Relaxed point defects in K2VPO6 (Cc)

Each is one defect in a periodic cell, named by the atoms that it adds and removes. Nearby atoms may have rearranged, and its site needn't be the most stable one. Unless it was free, the lattice is the bulk crystal's, which may come from another functional.

One interstitial O atom (K4O13P2V2), relaxed in r2SCAN with the lattice free:
21
Lattice="6.8977 -0.2108 0.0046 -2.2173 -0.0813 7.0855 -3.242 -6.9514 0.1471" pbc="T T T"
V 0.721 -2.749 0.59
O 2.661 -3.054 0.806
O -0.594 -3.21 1.402
O 3.815 -0.979 1.728
P 2.879 -2.105 2.042
O 1.39 -1.722 2.26
O 2.822 -5.625 2.801
K 0.084 -5.523 2.772
O 3.448 -2.909 3.232
K -0.992 -1.401 3.494
V 3.16 -4.624 4.042
O -1.744 -4.256 4.343
O 1.749 -4.223 4.782
O -0.78 -6.442 5.284
O -3.227 -5.657 5.515
P -1.702 -5.282 5.516
O -1.971 -2.166 6.02
K 2.26 -1.855 6.208
O -1.31 -4.585 6.838
O -1.829 -1.152 7.033
K 1.304 -5.61 7.107
